Relaxed structures: R-3m RbLaO2(0001) on F-43m BAs(111)A

6 cells of RbLaO2(0001) on 8 of BAs(111)A, with [1-100] along [10-1]; the film is strained by +4.9% and +4.9% in the plane and −3.8% along its normal. The learned potential PET-MAD placed the film on the substrate, for up to three pairs of terminations. DFT then relaxed up to 6 Å on each side of the interface, with the rest of the substrate held and the rest of the film rigid, and the same atoms of each slab alone.

The interface (64 As, 64 B, 18 La, 36 O and 18 Rb atoms), relaxed in r2SCAN+rVV10:
200
Lattice="6.7606 0 0 0 11.7097 0 0 0 57.6" pbc="T T F"
As 1.729 0.989 7.143
As 5.045 1.001 7.143
As 3.383 3.866 7.144
As 5.11 6.844 7.143
As 1.665 6.856 7.143
As 0.003 9.721 7.144
B 3.382 1.95 8.133
B 0.002 7.805 8.133
B 0.006 1.071 8.314
B 2.452 5.317 8.315
B 4.311 5.318 8.317
B 3.386 6.926 8.314
B 0.931 11.172 8.317
B 5.833 11.172 8.315
As 0.001 1.909 10.203
As 3.379 1.951 10.176
As 1.728 4.901 10.203
As 5.034 4.903 10.203
As 3.381 7.764 10.203
As 6.76 7.806 10.176
As 1.654 10.758 10.203
As 5.109 10.756 10.203
B 3.38 0.003 10.861
B 1.695 2.923 10.862
B 5.065 2.924 10.861
B 0 5.858 10.861
B 1.685 8.778 10.861
B 5.075 8.778 10.862
B 0 0 11.016
B 3.381 5.855 11.016
As 0 0 12.976
As 3.38 0 12.976
As 1.69 2.927 12.976
As 5.07 2.927 12.976
As 0 5.855 12.976
As 3.38 5.855 12.976
As 1.69 8.782 12.976
As 5.07 8.782 12.976
B 1.69 0.976 13.667
B 5.07 0.976 13.667
B 0 3.903 13.667
B 3.38 3.903 13.667
B 1.69 6.831 13.667
B 5.07 6.831 13.667
B 0 9.758 13.667
B 3.38 9.758 13.667
As 1.69 0.976 15.736
As 5.07 0.976 15.736
As 0 3.903 15.736
As 3.38 3.903 15.736
As 1.69 6.831 15.736
As 5.07 6.831 15.736
As 0 9.758 15.736
As 3.38 9.758 15.736
B 0 1.952 16.427
B 3.38 1.952 16.427
B 1.69 4.879 16.427
B 5.07 4.879 16.427
B 0 7.807 16.427
B 3.38 7.807 16.427
B 1.69 10.734 16.427
B 5.07 10.734 16.427
As 0 1.952 18.497
As 3.38 1.952 18.497
As 1.69 4.879 18.497
As 5.07 4.879 18.497
As 0 7.807 18.497
As 3.38 7.807 18.497
As 1.69 10.734 18.497
As 5.07 10.734 18.497
B 0 0 19.186
B 3.38 0 19.186
B 1.69 2.927 19.186
B 5.07 2.927 19.186
B 0 5.855 19.186
B 3.38 5.855 19.186
B 1.69 8.782 19.186
B 5.07 8.782 19.186
As 0 0 21.256
As 3.38 0 21.256
As 1.69 2.927 21.256
As 5.07 2.927 21.256
As 0 5.855 21.256
As 3.38 5.855 21.256
As 1.69 8.782 21.256
As 5.07 8.782 21.256
B 1.69 0.976 21.947
B 5.07 0.976 21.947
B 0 3.903 21.947
B 3.38 3.903 21.947
B 1.69 6.831 21.947
B 5.07 6.831 21.947
B 0 9.758 21.947
B 3.38 9.758 21.947
As 1.69 1.006 24
As 3.409 3.888 24.008
As 6.731 3.888 24.008
As 1.69 6.859 23.998
As 3.408 9.745 24.006
As 6.731 9.744 24.006
As 5.07 0.979 24.092
As 5.07 6.834 24.087
B 1.69 4.879 24.447
B 1.689 10.738 24.448
B 0.008 1.952 24.782
B 3.371 1.952 24.782
B 5.07 4.882 24.78
B 0.007 7.807 24.774
B 3.372 7.808 24.775
B 5.069 10.736 24.78
As 1.689 4.88 26.387
As 1.688 10.735 26.388
As 0.075 1.939 27.002
As 3.304 1.938 27.002
As 5.069 4.872 26.976
As 0.071 7.794 26.983
As 3.304 7.793 26.984
As 5.068 10.724 26.977
B 5.069 2.863 27.237
B 5.068 8.717 27.229
B 1.689 3.196 27.506
B 0.215 5.739 27.497
B 3.162 5.738 27.498
B 1.688 9.039 27.488
B 0.213 11.58 27.507
B 3.162 11.58 27.508
As 1.686 4.931 29.006
As 1.685 10.702 29.008
Rb 1.746 7.872 32.16
Rb 1.789 0.1 32.295
Rb 1.774 3.932 32.308
O 2.928 2.018 34.033
O 2.901 5.932 33.99
O 2.901 9.812 33.985
O 6.532 0.081 34.218
O 6.527 3.96 34.225
O 6.538 7.873 34.172
La 4.201 7.876 35.034
La 4.217 0.072 35.072
La 4.215 3.972 35.072
La 0.8 5.936 35.234
La 0.801 9.813 35.231
La 0.798 2.017 35.274
O 5.225 5.932 36.237
O 5.226 9.817 36.234
O 2.002 0.061 36.344
O 5.233 2.014 36.267
O 2.002 3.978 36.345
O 1.988 7.875 36.332
Rb 6.441 0.067 38.281
Rb 3.061 2.019 38.281
Rb 6.441 3.971 38.281
Rb 3.061 5.922 38.281
Rb 6.441 7.874 38.281
Rb 3.061 9.825 38.281
O 4.188 0.067 40.293
O 0.808 2.019 40.293
O 4.188 3.97 40.293
O 0.808 5.922 40.293
O 4.188 7.874 40.293
O 0.808 9.825 40.293
La 1.935 0.068 41.403
La 5.315 2.019 41.403
La 1.935 3.971 41.403
La 5.315 5.923 41.403
La 1.935 7.874 41.403
La 5.315 9.826 41.403
O 6.441 0.067 42.513
O 3.061 2.018 42.513
O 6.441 3.97 42.513
O 3.061 5.921 42.513
O 6.441 7.873 42.513
O 3.061 9.825 42.513
Rb 4.187 0.067 44.526
Rb 0.807 2.019 44.526
Rb 4.187 3.971 44.526
Rb 0.807 5.922 44.526
Rb 4.187 7.874 44.526
Rb 0.807 9.825 44.526
O 1.873 0.061 46.477
O 1.873 3.964 46.477
O 1.873 7.868 46.477
O 5.398 2.013 46.552
O 5.398 5.916 46.552
O 5.398 9.819 46.552
La 3.075 2.017 47.556
La 3.075 5.92 47.556
La 3.075 9.823 47.556
La 6.423 0.061 47.733
La 6.423 3.964 47.733
La 6.423 7.867 47.733
O 4.112 0.061 48.62
O 4.112 3.964 48.62
O 4.112 7.867 48.62
O 0.954 2.018 48.827
O 0.954 5.921 48.827
O 0.954 9.824 48.827
Rb 2.121 0.066 50.528
Rb 2.121 3.97 50.528
Rb 2.121 7.873 50.528

The strained slab of R-3m RbLaO2(0001) alone (18 La, 36 O and 18 Rb atoms), relaxed in r2SCAN+rVV10:
72
Lattice="6.7606 0 0 0 11.7097 0 0 0 32" pbc="T T F"
Rb 1.751 0.065 6.915
Rb 1.754 3.968 6.915
Rb 1.752 7.871 6.915
O 2.881 2.015 8.534
O 2.881 5.92 8.534
O 2.881 9.823 8.534
O 6.527 0.07 8.771
O 6.527 3.974 8.771
O 6.527 7.877 8.771
La 4.208 0.076 9.657
La 4.209 3.979 9.657
La 4.208 7.883 9.657
La 0.792 2.021 9.85
La 0.792 5.924 9.85
La 0.791 9.827 9.85
O 5.214 2.02 10.821
O 5.214 5.922 10.822
O 5.214 9.825 10.822
O 2.004 0.071 10.911
O 2.004 3.974 10.91
O 2.004 7.877 10.911
Rb 6.438 0.069 12.881
Rb 3.057 2.02 12.881
Rb 6.438 3.972 12.881
Rb 3.057 5.924 12.881
Rb 6.438 7.875 12.881
Rb 3.057 9.827 12.881
O 4.185 0.068 14.892
O 0.804 2.02 14.892
O 4.185 3.971 14.892
O 0.804 5.923 14.892
O 4.185 7.875 14.892
O 0.804 9.826 14.892
La 1.931 0.069 16.002
La 5.312 2.02 16.002
La 1.931 3.972 16.002
La 5.312 5.924 16.002
La 1.931 7.875 16.002
La 5.312 9.827 16.002
O 6.438 0.068 17.112
O 3.058 2.019 17.112
O 6.438 3.971 17.112
O 3.058 5.923 17.112
O 6.438 7.874 17.112
O 3.058 9.826 17.112
Rb 4.184 0.069 19.125
Rb 0.804 2.02 19.125
Rb 4.184 3.972 19.125
Rb 0.804 5.924 19.125
Rb 4.184 7.875 19.125
Rb 0.804 9.827 19.125
O 1.87 0.062 21.076
O 1.87 3.966 21.076
O 1.87 7.869 21.076
O 5.395 2.014 21.151
O 5.395 5.917 21.151
O 5.395 9.82 21.151
La 3.072 2.018 22.155
La 3.072 5.921 22.155
La 3.072 9.824 22.155
La 6.42 0.062 22.332
La 6.42 3.965 22.332
La 6.42 7.869 22.332
O 4.108 0.062 23.219
O 4.108 3.965 23.219
O 4.108 7.868 23.219
O 0.951 2.019 23.426
O 0.951 5.922 23.426
O 0.951 9.825 23.426
Rb 2.118 0.067 25.127
Rb 2.118 3.971 25.127
Rb 2.118 7.874 25.127

The interface (64 As, 64 B, 18 La, 36 O and 18 Rb atoms), relaxed in r2SCAN+rVV10:
200
Lattice="6.7606 0 0 0 11.7097 0 0 0 56" pbc="T T F"
B 6.76 1.955 7.113
B 3.38 7.81 7.113
As 3.384 3.907 7.582
As 0.004 9.762 7.582
As 1.657 1.001 7.868
As 5.11 0.999 7.862
As 0.003 3.866 7.87
As 1.73 6.854 7.862
As 5.038 6.856 7.868
As 3.383 9.721 7.87
B 3.383 2.045 8.464
B 1.773 4.835 8.463
B 4.994 4.836 8.465
B 0.003 7.9 8.464
B 1.613 10.69 8.465
B 5.154 10.69 8.463
B 0.006 1.957 8.867
B 3.386 7.812 8.867
As 3.384 1.963 10.595
As 1.699 4.877 10.596
As 5.066 4.878 10.596
As 0.004 7.818 10.595
As 1.685 10.733 10.596
As 5.08 10.732 10.596
As 0.002 1.953 10.805
As 3.382 7.808 10.805
B 3.382 0.001 11.297
B 1.716 2.942 11.343
B 5.048 2.944 11.343
B 3.382 5.826 11.344
B 0.002 5.855 11.297
B 1.667 8.799 11.343
B 5.096 8.797 11.343
B 0.002 11.681 11.344
As 0 0 13.4
As 3.38 0 13.4
As 1.69 2.927 13.4
As 5.07 2.927 13.4
As 0 5.855 13.4
As 3.38 5.855 13.4
As 1.69 8.782 13.4
As 5.07 8.782 13.4
B 1.69 0.976 14.09
B 5.07 0.976 14.09
B 0 3.903 14.09
B 3.38 3.903 14.09
B 1.69 6.831 14.09
B 5.07 6.831 14.09
B 0 9.758 14.09
B 3.38 9.758 14.09
As 1.69 0.976 16.16
As 5.07 0.976 16.16
As 0 3.903 16.16
As 3.38 3.903 16.16
As 1.69 6.831 16.16
As 5.07 6.831 16.16
As 0 9.758 16.16
As 3.38 9.758 16.16
B 0 1.952 16.85
B 3.38 1.952 16.85
B 1.69 4.879 16.85
B 5.07 4.879 16.85
B 0 7.807 16.85
B 3.38 7.807 16.85
B 1.69 10.734 16.85
B 5.07 10.734 16.85
As 0 1.952 18.92
As 3.38 1.952 18.92
As 1.69 4.879 18.92
As 5.07 4.879 18.92
As 0 7.807 18.92
As 3.38 7.807 18.92
As 1.69 10.734 18.92
As 5.07 10.734 18.92
B 0 0 19.61
B 3.38 0 19.61
B 1.69 2.927 19.61
B 5.07 2.927 19.61
B 0 5.855 19.61
B 3.38 5.855 19.61
B 1.69 8.782 19.61
B 5.07 8.782 19.61
As 0 0 21.68
As 3.38 0 21.68
As 1.69 2.927 21.68
As 5.07 2.927 21.68
As 0 5.855 21.68
As 3.38 5.855 21.68
As 1.69 8.782 21.68
As 5.07 8.782 21.68
B 1.69 0.976 22.37
B 5.07 0.976 22.37
B 0 3.903 22.37
B 3.38 3.903 22.37
B 1.69 6.831 22.37
B 5.07 6.831 22.37
B 0 9.758 22.37
B 3.38 9.758 22.37
As 1.676 0.97 24.435
As 5.082 0.968 24.436
As 3.38 3.917 24.433
As 1.699 6.826 24.438
As 5.057 6.824 24.44
As 6.758 9.77 24.44
As 6.759 3.903 24.469
As 3.379 9.76 24.471
B 3.379 1.952 25.025
B 6.758 7.806 25.047
B 1.699 4.885 25.143
B 3.378 7.797 25.149
B 1.679 10.74 25.149
B 6.759 1.941 25.154
B 5.059 4.885 25.152
B 5.077 10.739 25.153
As 3.378 1.948 27.124
As 6.752 7.81 27.165
As 6.756 1.809 27.325
As 1.787 4.937 27.303
As 4.951 4.939 27.323
As 3.372 7.678 27.318
As 1.565 10.808 27.314
As 5.185 10.805 27.323
B 1.606 2.964 27.382
B 5.146 2.966 27.389
B 6.75 5.77 27.402
B 1.754 8.831 27.392
B 4.989 8.831 27.399
B 3.376 11.621 27.386
Rb 3.139 5.833 30.578
Rb 3.115 9.75 30.619
Rb 3.075 1.917 30.662
O 4.229 3.874 32.338
O 4.235 7.791 32.333
O 4.223 11.691 32.346
O 1.097 5.834 32.538
O 1.09 1.93 32.565
O 1.101 9.741 32.551
La 5.535 1.934 33.418
La 5.537 5.837 33.408
La 5.537 9.738 33.414
La 2.12 3.892 33.598
La 2.125 7.782 33.587
La 2.118 11.684 33.615
O 6.548 3.89 34.594
O 6.549 7.783 34.588
O 6.548 11.683 34.601
O 3.323 1.934 34.694
O 3.321 5.836 34.682
O 3.323 9.735 34.69
Rb 1.002 1.931 36.636
Rb 4.383 3.883 36.636
Rb 1.002 5.834 36.636
Rb 4.383 7.786 36.636
Rb 1.002 9.738 36.636
Rb 4.383 11.689 36.636
O 5.51 1.931 38.647
O 2.13 3.882 38.647
O 5.51 5.834 38.647
O 2.13 7.786 38.647
O 5.51 9.737 38.647
O 2.13 11.689 38.647
La 3.256 1.931 39.757
La 6.637 3.883 39.757
La 3.256 5.835 39.757
La 6.637 7.786 39.757
La 3.256 9.738 39.757
La 6.637 11.689 39.757
O 1.002 1.93 40.867
O 4.383 3.882 40.867
O 1.002 5.833 40.867
O 4.383 7.785 40.867
O 1.002 9.737 40.867
O 4.383 11.688 40.867
Rb 5.509 1.931 42.88
Rb 2.129 3.883 42.88
Rb 5.509 5.834 42.88
Rb 2.129 7.786 42.88
Rb 5.509 9.738 42.88
Rb 2.129 11.689 42.88
O 3.195 1.925 44.831
O 3.195 5.828 44.831
O 3.195 9.731 44.831
O 6.72 3.877 44.906
O 6.72 7.78 44.906
O 6.72 11.683 44.906
La 4.397 3.88 45.91
La 4.397 7.784 45.91
La 4.397 11.687 45.91
La 0.984 1.925 46.087
La 0.984 5.828 46.087
La 0.984 9.731 46.087
O 5.434 1.924 46.974
O 5.434 5.827 46.974
O 5.434 9.731 46.974
O 2.276 3.881 47.181
O 2.276 7.785 47.181
O 2.276 11.688 47.181
Rb 3.443 1.93 48.882
Rb 3.443 5.833 48.882
Rb 3.443 9.736 48.882
